Relaxed structures from a DFT study of the Mo adatom on bcc Mo(110)

They can include metastable forms and reference structures, such as a clean host or a free molecule. Learned potentials proposed many of the starting structures, and made any amorphous part.

The clean face (Mo5), relaxed in r2SCAN with the first 2 atoms held:
5
Lattice="2.7287 0 0 -0.9096 2.5726 0 0 0 24" pbc="T T F"
Mo 0 0 6.5
Mo 0.91 1.286 8.728
Mo 0 0 10.957
Mo 0.91 1.286 13.198
Mo 0 0 15.316

A slab (Mo75), relaxed in r2SCAN with the first 30 atoms held:
75
Lattice="0.9096 -10.2904 0 10.0051 2.5726 0 0 0 24" pbc="T T F"
Mo 2.729 -7.718 6.5
Mo 5.457 -7.718 6.5
Mo 8.186 -7.718 6.5
Mo 1.819 -5.145 6.5
Mo 4.548 -5.145 6.5
Mo 7.276 -5.145 6.5
Mo 10.005 -5.145 6.5
Mo 0.91 -2.573 6.5
Mo 3.638 -2.573 6.5
Mo 6.367 -2.573 6.5
Mo 9.095 -2.573 6.5
Mo 0 0 6.5
Mo 2.729 0 6.5
Mo 5.457 0 6.5
Mo 8.186 0 6.5
Mo 1.819 -9.004 8.728
Mo 4.548 -9.004 8.728
Mo 0.91 -6.431 8.728
Mo 3.638 -6.431 8.728
Mo 6.367 -6.431 8.728
Mo 9.095 -6.431 8.728
Mo 2.729 -3.859 8.728
Mo 5.457 -3.859 8.728
Mo 8.186 -3.859 8.728
Mo 1.819 -1.286 8.728
Mo 4.548 -1.286 8.728
Mo 7.276 -1.286 8.728
Mo 10.005 -1.286 8.728
Mo 6.367 1.286 8.728
Mo 9.095 1.286 8.728
Mo 2.729 -7.718 10.956
Mo 5.457 -7.718 10.956
Mo 8.186 -7.718 10.956
Mo 1.819 -5.145 10.956
Mo 4.548 -5.145 10.956
Mo 7.276 -5.145 10.956
Mo 10.005 -5.145 10.956
Mo 0.91 -2.573 10.956
Mo 3.638 -2.573 10.956
Mo 6.367 -2.573 10.956
Mo 9.095 -2.573 10.956
Mo 0 0 10.956
Mo 2.729 0 10.956
Mo 5.457 0 10.956
Mo 8.186 0 10.956
Mo 1.819 -9.004 13.195
Mo 4.548 -9.004 13.195
Mo 0.91 -6.431 13.195
Mo 3.638 -6.431 13.195
Mo 6.367 -6.431 13.195
Mo 9.095 -6.431 13.195
Mo 2.729 -3.859 13.195
Mo 5.457 -3.859 13.195
Mo 8.186 -3.859 13.195
Mo 1.819 -1.286 13.195
Mo 4.548 -1.286 13.195
Mo 7.276 -1.286 13.195
Mo 10.005 -1.286 13.195
Mo 6.367 1.286 13.195
Mo 9.095 1.286 13.195
Mo 2.729 -7.718 15.313
Mo 5.457 -7.718 15.313
Mo 8.186 -7.718 15.313
Mo 1.819 -5.145 15.313
Mo 4.548 -5.145 15.313
Mo 7.276 -5.145 15.313
Mo 10.005 -5.145 15.313
Mo 0.91 -2.573 15.313
Mo 3.638 -2.573 15.313
Mo 6.367 -2.573 15.313
Mo 9.095 -2.573 15.313
Mo 0 0 15.313
Mo 2.729 0 15.313
Mo 5.457 0 15.313
Mo 8.186 0 15.313

A slab (Mo76), relaxed in r2SCAN with the first 30 atoms held:
76
Lattice="0.9096 -10.2904 0 10.0051 2.5726 0 0 0 24" pbc="T T F"
Mo 2.729 -7.718 6.5
Mo 5.457 -7.718 6.5
Mo 8.186 -7.718 6.5
Mo 1.819 -5.145 6.5
Mo 4.548 -5.145 6.5
Mo 7.276 -5.145 6.5
Mo 10.005 -5.145 6.5
Mo 0.91 -2.573 6.5
Mo 3.638 -2.573 6.5
Mo 6.367 -2.573 6.5
Mo 9.095 -2.573 6.5
Mo 0 0 6.5
Mo 2.729 0 6.5
Mo 5.457 0 6.5
Mo 8.186 0 6.5
Mo 1.819 -9.004 8.728
Mo 4.548 -9.004 8.728
Mo 0.91 -6.431 8.728
Mo 3.638 -6.431 8.728
Mo 6.367 -6.431 8.728
Mo 9.095 -6.431 8.728
Mo 2.729 -3.859 8.728
Mo 5.457 -3.859 8.728
Mo 8.186 -3.859 8.728
Mo 1.819 -1.286 8.728
Mo 4.548 -1.286 8.728
Mo 7.276 -1.286 8.728
Mo 10.005 -1.286 8.728
Mo 6.367 1.286 8.728
Mo 9.095 1.286 8.728
Mo 2.73 -7.716 10.949
Mo 10.004 2.57 10.949
Mo 5.461 -7.722 10.951
Mo 8.182 -7.714 10.952
Mo 4.544 -5.151 10.964
Mo 1.814 -5.143 10.952
Mo 7.274 -5.146 10.957
Mo 10.005 -5.145 10.956
Mo 0.915 -2.575 10.951
Mo 3.638 -2.575 10.957
Mo 6.367 -2.573 10.959
Mo 9.095 -2.571 10.957
Mo 2.729 -0.001 10.956
Mo 5.459 0 10.957
Mo 8.19 0.006 10.964
Mo 1.819 -9.004 13.163
Mo 4.551 -8.992 13.195
Mo 0.92 -6.424 13.195
Mo 3.66 -6.401 13.168
Mo 6.378 -6.432 13.194
Mo 9.092 -6.443 13.195
Mo 5.463 -3.851 13.201
Mo 8.199 -3.868 13.203
Mo 2.724 -3.849 13.194
Mo 1.809 -1.294 13.195
Mo 4.535 -1.277 13.203
Mo 7.271 -1.295 13.201
Mo 10.009 -1.297 13.194
Mo 6.356 1.287 13.194
Mo 9.074 1.255 13.168
Mo 2.73 -7.715 15.34
Mo 5.477 -7.743 15.332
Mo 8.166 -7.692 15.332
Mo 4.533 -5.166 15.288
Mo 1.788 -5.135 15.332
Mo 7.287 -5.141 15.326
Mo 0.94 -2.583 15.332
Mo 3.638 -2.561 15.326
Mo 6.367 -2.572 15.313
Mo 9.095 -2.584 15.326
Mo 5.446 -0.004 15.326
Mo 8.201 0.021 15.288
Mo 10.003 2.57 15.34
Mo 10.014 -5.152 15.433
Mo 2.719 0.007 15.433
Mo 1.818 -9.004 17.128

The clean face (Mo6), relaxed in r2SCAN with the first 3 atoms held:
6
Lattice="2.7287 0 0 -0.9096 2.5726 0 0 0 26" pbc="T T F"
Mo 0.91 1.286 6.5
Mo 0 0 8.728
Mo 0.91 1.286 10.956
Mo 0 0 13.187
Mo 0.91 1.286 15.429
Mo 0 0 17.549

A slab (Mo126), relaxed in r2SCAN with the first 63 atoms held:
126
Lattice="-0.9095 -12.863 0 11.8242 5.1452 0 0 0 26" pbc="T T F"
Mo 0 -11.577 6.5
Mo 1.819 -9.004 6.5
Mo 4.548 -9.004 6.5
Mo 7.276 -9.004 6.5
Mo 0.91 -6.431 6.5
Mo 3.638 -6.431 6.5
Mo 6.367 -6.431 6.5
Mo 9.095 -6.432 6.5
Mo 0 -3.859 6.5
Mo 2.729 -3.859 6.5
Mo 5.457 -3.859 6.5
Mo 8.186 -3.859 6.5
Mo 10.915 -3.859 6.5
Mo 1.819 -1.286 6.5
Mo 4.548 -1.286 6.5
Mo 7.276 -1.286 6.5
Mo 10.005 -1.286 6.5
Mo 3.638 1.286 6.5
Mo 6.367 1.286 6.5
Mo 9.095 1.286 6.5
Mo 10.915 3.859 6.5
Mo 0.91 -10.29 8.728
Mo 3.638 -10.29 8.728
Mo 0 -7.718 8.728
Mo 2.729 -7.718 8.728
Mo 5.457 -7.718 8.728
Mo 8.186 -7.718 8.728
Mo 1.819 -5.145 8.728
Mo 4.548 -5.145 8.728
Mo 7.276 -5.145 8.728
Mo 10.005 -5.145 8.728
Mo 0.91 -2.573 8.728
Mo 3.638 -2.573 8.728
Mo 6.367 -2.573 8.728
Mo 9.095 -2.573 8.728
Mo 0 0 8.728
Mo 2.729 0 8.728
Mo 5.457 0 8.728
Mo 8.186 0 8.728
Mo 10.915 0 8.728
Mo 7.276 2.573 8.728
Mo 10.005 2.573 8.728
Mo 0 -11.577 10.956
Mo 1.819 -9.004 10.956
Mo 4.548 -9.004 10.956
Mo 7.276 -9.004 10.956
Mo 0.91 -6.431 10.956
Mo 3.638 -6.431 10.956
Mo 6.367 -6.431 10.956
Mo 9.095 -6.432 10.956
Mo 0 -3.859 10.956
Mo 2.729 -3.859 10.956
Mo 5.457 -3.859 10.956
Mo 8.186 -3.859 10.956
Mo 10.915 -3.859 10.956
Mo 1.819 -1.286 10.956
Mo 4.548 -1.286 10.956
Mo 7.276 -1.286 10.956
Mo 10.005 -1.286 10.956
Mo 3.638 1.286 10.956
Mo 6.367 1.286 10.956
Mo 9.095 1.286 10.956
Mo 10.915 3.859 10.956
Mo 0.91 -10.29 13.187
Mo 3.638 -10.29 13.187
Mo 0 -7.718 13.187
Mo 2.729 -7.718 13.187
Mo 5.457 -7.718 13.187
Mo 8.186 -7.718 13.187
Mo 1.819 -5.145 13.187
Mo 4.548 -5.145 13.187
Mo 7.276 -5.145 13.187
Mo 10.005 -5.145 13.187
Mo 0.91 -2.573 13.187
Mo 3.638 -2.573 13.187
Mo 6.367 -2.573 13.187
Mo 9.095 -2.573 13.187
Mo 0 0 13.187
Mo 2.729 0 13.187
Mo 5.457 0 13.187
Mo 8.186 0 13.187
Mo 10.915 0 13.187
Mo 7.276 2.573 13.187
Mo 10.005 2.573 13.187
Mo 0 -11.577 15.431
Mo 1.819 -9.004 15.431
Mo 4.548 -9.004 15.431
Mo 7.276 -9.004 15.431
Mo 0.91 -6.431 15.431
Mo 3.638 -6.431 15.431
Mo 6.367 -6.431 15.431
Mo 9.095 -6.432 15.431
Mo 0 -3.859 15.431
Mo 2.729 -3.859 15.431
Mo 5.457 -3.859 15.431
Mo 8.186 -3.859 15.431
Mo 10.915 -3.859 15.431
Mo 1.819 -1.286 15.431
Mo 4.548 -1.286 15.431
Mo 7.276 -1.286 15.431
Mo 10.005 -1.286 15.431
Mo 3.638 1.286 15.431
Mo 6.367 1.286 15.431
Mo 9.095 1.286 15.431
Mo 10.915 3.859 15.431
Mo 0.91 -10.29 17.556
Mo 3.638 -10.29 17.556
Mo 0 -7.718 17.556
Mo 2.729 -7.718 17.556
Mo 5.457 -7.718 17.556
Mo 8.186 -7.718 17.556
Mo 1.819 -5.145 17.556
Mo 4.548 -5.145 17.556
Mo 7.276 -5.145 17.556
Mo 10.005 -5.145 17.556
Mo 0.91 -2.573 17.556
Mo 3.638 -2.573 17.556
Mo 6.367 -2.573 17.556
Mo 9.095 -2.573 17.556
Mo 0 0 17.556
Mo 2.729 0 17.556
Mo 5.457 0 17.556
Mo 8.186 0 17.556
Mo 10.915 0 17.556
Mo 7.276 2.573 17.556
Mo 10.005 2.573 17.556

A slab (Mo127), relaxed in r2SCAN with the first 63 atoms held:
127
Lattice="-0.9095 -12.863 0 11.8242 5.1452 0 0 0 26" pbc="T T F"
Mo 0 -11.577 6.5
Mo 1.819 -9.004 6.5
Mo 4.548 -9.004 6.5
Mo 7.276 -9.004 6.5
Mo 0.91 -6.431 6.5
Mo 3.638 -6.431 6.5
Mo 6.367 -6.431 6.5
Mo 9.095 -6.432 6.5
Mo 0 -3.859 6.5
Mo 2.729 -3.859 6.5
Mo 5.457 -3.859 6.5
Mo 8.186 -3.859 6.5
Mo 10.915 -3.859 6.5
Mo 1.819 -1.286 6.5
Mo 4.548 -1.286 6.5
Mo 7.276 -1.286 6.5
Mo 10.005 -1.286 6.5
Mo 3.638 1.286 6.5
Mo 6.367 1.286 6.5
Mo 9.095 1.286 6.5
Mo 10.915 3.859 6.5
Mo 0.91 -10.29 8.728
Mo 3.638 -10.29 8.728
Mo 0 -7.718 8.728
Mo 2.729 -7.718 8.728
Mo 5.457 -7.718 8.728
Mo 8.186 -7.718 8.728
Mo 1.819 -5.145 8.728
Mo 4.548 -5.145 8.728
Mo 7.276 -5.145 8.728
Mo 10.005 -5.145 8.728
Mo 0.91 -2.573 8.728
Mo 3.638 -2.573 8.728
Mo 6.367 -2.573 8.728
Mo 9.095 -2.573 8.728
Mo 0 0 8.728
Mo 2.729 0 8.728
Mo 5.457 0 8.728
Mo 8.186 0 8.728
Mo 10.915 0 8.728
Mo 7.276 2.573 8.728
Mo 10.005 2.573 8.728
Mo 0 -11.577 10.956
Mo 1.819 -9.004 10.956
Mo 4.548 -9.004 10.956
Mo 7.276 -9.004 10.956
Mo 0.91 -6.431 10.956
Mo 3.638 -6.431 10.956
Mo 6.367 -6.431 10.956
Mo 9.095 -6.432 10.956
Mo 0 -3.859 10.956
Mo 2.729 -3.859 10.956
Mo 5.457 -3.859 10.956
Mo 8.186 -3.859 10.956
Mo 10.915 -3.859 10.956
Mo 1.819 -1.286 10.956
Mo 4.548 -1.286 10.956
Mo 7.276 -1.286 10.956
Mo 10.005 -1.286 10.956
Mo 3.638 1.286 10.956
Mo 6.367 1.286 10.956
Mo 9.095 1.286 10.956
Mo 10.915 3.859 10.956
Mo 0.911 -10.29 13.179
Mo 3.644 -10.296 13.183
Mo -0.005 -7.716 13.183
Mo 2.724 -7.727 13.196
Mo 5.457 -7.718 13.187
Mo 8.182 -7.714 13.183
Mo 1.821 -5.147 13.187
Mo 4.547 -5.148 13.185
Mo 7.276 -5.144 13.186
Mo 10.005 -5.145 13.19
Mo 0.916 -2.576 13.183
Mo 3.641 -2.573 13.186
Mo 6.367 -2.573 13.191
Mo 9.094 -2.573 13.186
Mo 0 -0.002 13.179
Mo 2.73 -0.001 13.19
Mo 5.459 -0.003 13.186
Mo 8.188 0.002 13.185
Mo 10.914 0.001 13.187
Mo 7.279 2.572 13.187
Mo 10.012 2.58 13.196
Mo 0.001 -11.578 15.402
Mo 1.84 -8.978 15.4
Mo 4.556 -9.009 15.429
Mo 7.271 -9.002 15.429
Mo 0.905 -6.428 15.429
Mo 3.646 -6.423 15.432
Mo 6.37 -6.431 15.427
Mo 9.095 -6.44 15.431
Mo 0.007 -3.865 15.429
Mo 2.731 -3.858 15.427
Mo 5.459 -3.859 15.432
Mo 8.197 -3.867 15.436
Mo 10.922 -3.856 15.431
Mo 1.814 -1.292 15.43
Mo 4.539 -1.28 15.436
Mo 7.277 -1.289 15.432
Mo 10.005 -1.289 15.427
Mo 3.642 1.293 15.43
Mo 6.367 1.283 15.427
Mo 9.09 1.276 15.432
Mo 10.896 3.83 15.4
Mo 2.719 -7.735 17.52
Mo 10.018 2.587 17.52
Mo 0.917 -10.284 17.581
Mo 3.672 -10.322 17.569
Mo -0.037 -7.7 17.57
Mo 5.458 -7.719 17.555
Mo 8.156 -7.689 17.57
Mo 1.821 -5.148 17.556
Mo 4.551 -5.145 17.559
Mo 7.287 -5.138 17.569
Mo 0.95 -2.594 17.569
Mo 3.646 -2.563 17.569
Mo 6.369 -2.574 17.562
Mo 9.091 -2.585 17.569
Mo 5.451 -0.01 17.569
Mo 8.187 -0.003 17.559
Mo 10.916 -0.001 17.555
Mo 7.279 2.571 17.556
Mo 11.82 5.135 17.581
Mo 10.013 -5.151 17.671
Mo 2.725 0.002 17.671
Mo 0.006 -11.582 19.363
